Relaxed surfaces of WMgNa4O6 (C2/c)

Miller indices refer to the conventional cell with roughly a = 5.4 Å, b = 9.3 Å, c = 11.2 Å, beta = 109.1°. A slab's termination, or an adsorbate's site, needn't be the most stable one. Unless it was free, the lattice is the bulk crystal's, which may come from another functional.

A (10-2) slab (10 Mg, 40 Na, 60 O and 10 W atoms), relaxed in r2SCAN+rVV10:
120
Lattice="9.3271 0 0 0 12.7704 0 0 0 24.3663" pbc="T T F"
O 2.691 4.459 7.314
O 6.636 10.845 7.314
Na 4.684 3.246 7.429
Na 7.825 6.354 7.407
Na 4.643 9.632 7.429
Na 1.502 12.739 7.407
Na 7.837 0.056 7.549
O 0.111 2.008 7.496
O 6.359 4.713 7.496
Na 1.49 6.442 7.549
Na 4.817 6.376 7.513
O 9.216 8.394 7.496
O 2.968 11.098 7.496
Na 4.51 12.761 7.513
O 2.772 1.839 7.846
Mg 7.685 3.342 7.792
O 0.105 4.544 7.765
O 6.555 8.224 7.846
Mg 1.642 9.728 7.792
O 9.222 10.929 7.765
O 6.334 1.668 7.993
W 1.498 3.236 7.951
O 2.993 8.053 7.993
W 7.83 9.621 7.951
O 7.538 3.065 9.835
O 1.602 3.276 9.773
Na 6.15 4.909 9.796
O 1.789 9.45 9.835
O 7.725 9.661 9.773
Na 3.177 11.294 9.796
O 4.755 0.354 9.851
Na 9.275 1.619 9.942
W 6.198 1.678 9.895
O 4.572 6.739 9.851
Na 0.052 8.004 9.942
W 3.129 8.063 9.895
Mg 3.143 1.616 9.952
O 4.735 2.96 9.952
Na 9.262 4.981 9.952
Mg 6.184 8.001 9.952
O 4.592 9.346 9.952
Na 0.065 11.366 9.952
O 7.495 0.243 10.052
Na 3.262 4.867 10.053
O 1.832 6.629 10.052
Na 6.065 11.252 10.053
O 1.669 0.191 10.252
O 7.658 6.576 10.252
O 6.305 1.703 11.858
O 3.022 8.088 11.858
O 2.866 1.602 12.054
Na 7.85 3.343 12.147
O 9.226 5.276 12.144
O 6.461 7.987 12.054
Na 1.477 9.729 12.147
O 0.101 11.661 12.144
W 1.567 0.188 12.183
Na 4.654 0.188 12.183
Mg 7.732 0.188 12.183
O 0.101 1.485 12.222
Na 1.477 3.418 12.219
Na 4.664 3.38 12.183
Mg 1.595 6.573 12.183
Na 4.673 6.573 12.183
W 7.76 6.573 12.183
O 9.226 7.87 12.222
Na 4.664 9.766 12.183
Na 7.85 9.803 12.219
O 6.461 5.159 12.313
O 2.866 11.544 12.313
O 3.022 5.058 12.508
O 6.305 11.444 12.508
O 1.669 0.185 14.114
O 7.658 6.57 14.114
O 7.495 0.132 14.314
Na 6.065 1.894 14.314
O 1.832 6.518 14.314
Na 3.262 8.279 14.314
Na 0.065 1.78 14.415
O 4.592 3.801 14.414
Na 0.052 5.142 14.424
Mg 6.184 5.145 14.415
Na 9.262 8.166 14.415
O 4.735 10.186 14.414
Mg 3.143 11.531 14.415
Na 9.275 11.528 14.424
O 4.755 0.022 14.516
O 1.789 3.696 14.531
W 3.129 5.083 14.471
O 4.572 6.407 14.516
O 7.538 10.081 14.531
W 6.198 11.469 14.471
Na 3.177 1.852 14.57
O 7.725 3.485 14.594
Na 6.15 8.237 14.57
O 1.602 9.87 14.594
W 7.83 3.525 16.416
O 2.993 5.093 16.374
W 1.498 9.91 16.416
O 6.334 11.478 16.374
O 6.555 4.922 16.521
O 2.772 11.307 16.521
O 9.222 2.217 16.601
Mg 1.642 3.419 16.574
O 0.105 8.602 16.601
Mg 7.685 9.804 16.574
Na 7.837 0.319 16.818
Na 1.49 6.705 16.818
Na 4.51 0.385 16.854
O 2.968 2.048 16.87
Na 4.643 3.515 16.937
O 9.216 4.753 16.87
Na 4.817 6.771 16.854
O 6.359 8.433 16.87
Na 4.684 9.9 16.937
O 0.111 11.138 16.87
Na 1.502 0.407 16.959
Na 7.825 6.792 16.959
O 6.636 2.302 17.052
O 2.691 8.687 17.052

A (132) slab (10 Mg, 40 Na, 60 O and 10 W atoms), relaxed in r2SCAN+rVV10:
120
Lattice="9.3331 0 0 3.1741 12.8238 0 0 0 24.3376" pbc="T T F"
Na 5.247 0.769 7.317
O 7.401 2.69 7.352
Na 2.527 7.306 7.403
Na 11.775 10.358 7.444
O 3.744 2.428 7.521
Na 5.414 3.911 7.46
O 9.969 5.161 7.494
Na 5.525 7.175 7.539
O 4.122 8.891 7.457
O 9.831 9.081 7.454
O 7.179 11.531 7.502
Na 8.571 0.702 7.579
Na 2.296 0.788 7.564
Na 8.614 7.147 7.562
O 0.661 2.641 7.801
Mg 2.417 3.814 7.816
O 7.317 5.331 7.849
O 7.214 9.02 7.78
Mg 5.442 10.258 7.776
O 9.826 11.767 7.805
W 8.612 3.927 7.959
O 3.743 5.465 8.003
W 8.575 10.335 7.976
O 4.084 11.907 8.006
Na 3.913 2.206 9.801
O 8.502 3.912 9.787
Na 3.914 8.697 9.78
O 8.669 10.343 9.786
O 5.278 10.49 9.847
O 8.651 0.402 9.862
Na 6.913 2.264 9.941
O 2.562 4.079 9.865
O 5.366 4.204 9.938
W 3.914 5.481 9.89
Na 10.18 5.554 9.925
O 5.349 6.794 9.864
Na 10.32 8.63 9.882
O 11.796 10.617 9.939
W 3.929 11.894 9.918
Na 7.004 11.974 9.924
Mg 6.964 5.546 9.958
O 2.601 6.916 10.045
Na 6.854 8.635 10.006
Mg 10.212 11.966 9.963
O 2.071 0.48 10.074
Na 0.832 2.279 10.087
O 8.458 7.008 10.216
O 5.557 0.564 10.253
O 3.798 5.471 11.861
O 4.032 11.875 11.854
O 7.26 5.581 12.033
O 3.995 1.863 12.12
W 8.6 7 12.149
O 10.023 8.305 12.102
Na 5.518 10.171 12.149
O 9.935 11.984 12.054
Mg 2.282 0.567 12.179
W 5.41 0.575 12.188
Na 8.555 0.585 12.169
Na 8.581 3.745 12.163
Na 2.338 3.788 12.169
Na 5.429 3.831 12.175
O 10.014 5.713 12.218
Mg 2.395 7.009 12.158
Na 5.455 6.991 12.168
Na 8.592 10.2 12.169
Na 11.666 10.228 12.189
O 7.161 12.094 12.236
O 6.75 1.995 12.304
O 7.249 8.415 12.284
O 0.879 2.105 12.477
O 3.818 8.525 12.484
O 5.552 0.568 14.121
O 8.452 7.012 14.085
O 2.076 0.659 14.293
Na 3.845 5.296 14.25
O 2.605 7.096 14.264
Na 10.33 11.764 14.332
Na 3.829 2.022 14.413
Mg 7.046 2.03 14.38
W 0.763 2.095 14.448
O 8.644 3.372 14.399
Na 7.096 5.312 14.396
Mg 6.972 8.433 14.375
Na 10.179 8.426 14.413
W 3.922 8.505 14.42
O 5.387 9.783 14.399
O 8.661 0.781 14.474
O 2.115 3.497 14.473
Na 10.096 5.37 14.537
O 5.359 7.174 14.475
O 2.572 9.909 14.491
Na 6.864 11.769 14.456
O 5.508 3.664 14.551
O 8.515 10.057 14.551
Na 3.937 11.703 14.558
O 0.933 2.111 16.335
O 3.767 8.493 16.332
W 5.398 3.649 16.379
W 8.609 10.065 16.362
O 6.693 2.245 16.489
Mg 2.259 3.761 16.521
O 4.015 4.935 16.537
O 7.358 8.633 16.532
Mg 11.742 10.142 16.561
O 9.97 11.38 16.557
Na 5.396 0.429 16.775
Na 8.485 0.401 16.798
O 4.04 2.414 16.844
O 10.265 5.147 16.817
Na 2.38 6.788 16.774
Na 5.438 6.874 16.759
O 10.004 8.869 16.835
Na 2.149 0.269 16.935
Na 8.596 3.665 16.877
Na 5.409 10.042 16.893
O 7.352 11.319 16.884
O 3.728 11.508 16.881
O 6.609 4.886 16.985
Na 8.763 6.807 17.02

A (110) slab (6 Mg, 24 Na, 36 O and 6 W atoms), relaxed in r2SCAN+rVV10:
72
Lattice="5.3862 0 0 1.8311 11.0651 0 0 0 28.6199" pbc="T T F"
Na 0.582 2.916 7.441
O 4 4.042 7.49
O 2.507 1.828 8.038
Na 4.178 0.332 8.313
Na 5.225 5.714 8.364
O 1.599 4.341 8.879
W 3.215 3.289 8.952
O 2.33 9.78 8.985
O 4.813 2.22 9.44
Mg 4.029 8.852 9.399
O 5.719 7.799 9.525
Na 1.358 0.767 9.718
Na 2.2 6.083 10.03
O 4.114 4.703 10.1
O 5.172 10.272 10.101
Mg 5.885 3.621 10.546
W 6.725 9.191 10.536
O 2.284 2.573 10.692
O 2.92 8.029 10.787
Na 4.009 1.211 11.341
Na 4.852 6.581 11.33
O 2.042 10.629 11.564
O 1.167 5.208 11.927
Na 3.177 4.083 12.066
Na 4.053 9.671 12.095
O 6.046 8.528 12.188
O 5.176 3.084 12.537
Na 1.451 1.577 12.711
Na 2.348 7.096 12.858
O 3.156 0.135 13.44
O 4.259 5.641 13.403
W 5.867 4.534 13.574
Mg 6.754 10.089 13.552
O 2.051 3.537 14.046
O 3.157 9.087 14.056
Na 4.045 2.005 14.31
Na 4.96 7.537 14.31
O 0.652 0.472 14.574
O 1.378 5.988 14.564
W 4.054 10.54 15.045
Mg 3.166 4.985 15.068
O 4.934 3.874 15.18
O 5.662 9.433 15.217
Na 2.187 7.978 15.762
Na 1.253 2.432 15.908
O 2.914 0.926 16.083
O 3.875 6.547 16.432
Na 5.868 5.403 16.525
Na 6.743 10.991 16.554
O 3.367 9.866 16.693
O 2.493 4.446 17.056
Na 4.081 2.798 17.279
Na 5.069 8.494 17.29
O 1.614 7.046 17.833
O 0.419 1.437 17.928
Mg 2.205 0.388 18.074
W 3.196 5.883 18.084
O 4.749 4.803 18.519
O 5.807 10.371 18.52
Na 2.334 8.991 18.589
Na 1.345 3.242 18.902
O 4.201 7.275 19.095
O 3.277 1.789 19.18
Mg 5.892 6.222 19.221
O 2.204 5.294 19.634
W 4.874 0.72 19.668
O 2.935 10.733 19.741
Na 3.912 3.677 20.307
Na 4.695 9.361 20.255
O 5.583 2.181 20.582
O 5.921 11.033 21.13
Na 2.121 1.093 21.179

A (11-1) slab (6 Mg, 24 Na, 36 O and 6 W atoms), relaxed in r2SCAN+rVV10 with the first 26 atoms held:
72
Lattice="5.3862 0 0 -0.8655 10.707 0 0 0 28.3023" pbc="T T F"
Na 4.96 4.048 11.651
Mg 1.387 6.671 12.031
O 3.183 5.546 12.107
Na 3.228 9.308 12.348
O -0.402 7.732 12.415
O 2.453 0.099 12.773
Na 0.457 1.207 12.811
O 3.838 2.275 13.084
Na 2.181 3.835 13.195
O 0.293 5.377 13.296
W 4.07 6.453 13.577
O 2.494 7.555 13.605
Na 0.49 9.075 13.961
W 3.161 0.99 14.345
O 3.871 10.595 14.318
O 1.552 2.066 14.627
Na 5.05 3.608 14.728
O 3.393 5.168 14.839
Na 1.388 6.236 15.112
O 4.778 7.344 15.15
O 1.381 10.418 15.507
Na 3.137 8.842 15.574
O 4.048 1.897 15.815
Mg 0.458 0.772 15.892
Na 2.271 3.395 16.272
Mg 4.084 6.018 16.651
O 0.314 6.361 7.547
Mg 4.004 7.324 7.791
O 2.306 8.338 7.829
Na 0.593 9.968 7.833
Na 3.185 1.904 8.108
O 5.133 0.708 8.248
Na 5.003 4.496 8.535
O 1.22 2.931 8.561
O 2.919 5.989 8.725
W 1.346 7.079 8.936
O -0.234 8.3 9.073
Na 3.158 9.77 9.366
O 2.087 0.551 9.655
W 0.48 1.661 9.662
O 4.256 2.758 9.953
Na 2.345 4.233 10.063
O 0.663 5.82 10.238
Na 4.055 6.901 10.532
O 2.044 7.992 10.559
Na 0.428 9.537 10.918
O 4.932 0.388 10.958
Mg 3.159 1.447 11.193
O 1.379 2.536 11.263
O 0.487 4.921 16.782
Na 0.523 8.58 16.878
O 2.278 7.045 17.086
Na 3.18 0.536 17.353
O 4.306 10.141 17.507
O 1.171 1.592 17.773
Na 4.879 3.19 17.755
O 2.978 4.69 18.01
W 1.374 5.79 18.281
O -0.231 6.909 18.323
Na 3.208 8.349 18.649
O 1.229 9.88 18.946
W 0.532 0.302 19.006
Na 2.359 2.913 19.201
O 4.368 1.529 19.36
O 0.63 4.454 19.481
Na 4.044 5.602 19.761
O 2.076 6.704 19.78
Na 0.407 8.154 20.134
Mg 3.24 0.174 20.202
O 4.066 9.851 20.204
O 1.567 1.163 20.478
Na 0.125 2.794 20.837
